Relaxed surfaces of Sr2Tl (P-62m)

Miller indices refer to the conventional cell with roughly a = 8.8 Å, c = 5.1 Å. A slab's termination, or an adsorbate's site, needn't be the most stable one. Unless it was free, the lattice is the bulk crystal's, which may come from another functional.

A (0001) slab (18 Sr and 9 Tl atoms, net moment 5 μB), relaxed in r2SCAN with the first 9 atoms held:
27
Lattice="9.1105 0 0 -4.5552 7.8899 0 0 0 28.0262" pbc="T T F"
Sr 2.333 0 12.75
Sr -1.167 2.021 12.75
Tl 4.555 2.63 12.75
Tl 0 5.26 12.75
Sr 3.389 5.869 12.75
Tl 0 0 15.276
Sr 5.395 0 15.276
Sr 1.858 3.218 15.276
Sr -2.697 4.672 15.276
Sr 2.572 0 7.739
Sr -1.286 2.227 7.739
Sr 3.269 5.663 7.739
Tl 4.555 2.63 8.581
Tl 0 5.26 8.581
Tl 0 0 10.053
Sr 5.517 0 10.413
Sr 1.797 3.112 10.413
Sr -2.758 4.778 10.413
Sr 2.372 0 17.785
Sr -1.186 2.054 17.785
Sr 3.369 5.836 17.785
Tl 4.555 2.63 17.957
Tl 0 5.26 17.957
Tl 0 0 20.23
Sr 5.518 0 20.226
Sr 1.796 3.111 20.226
Sr -2.759 4.778 20.226
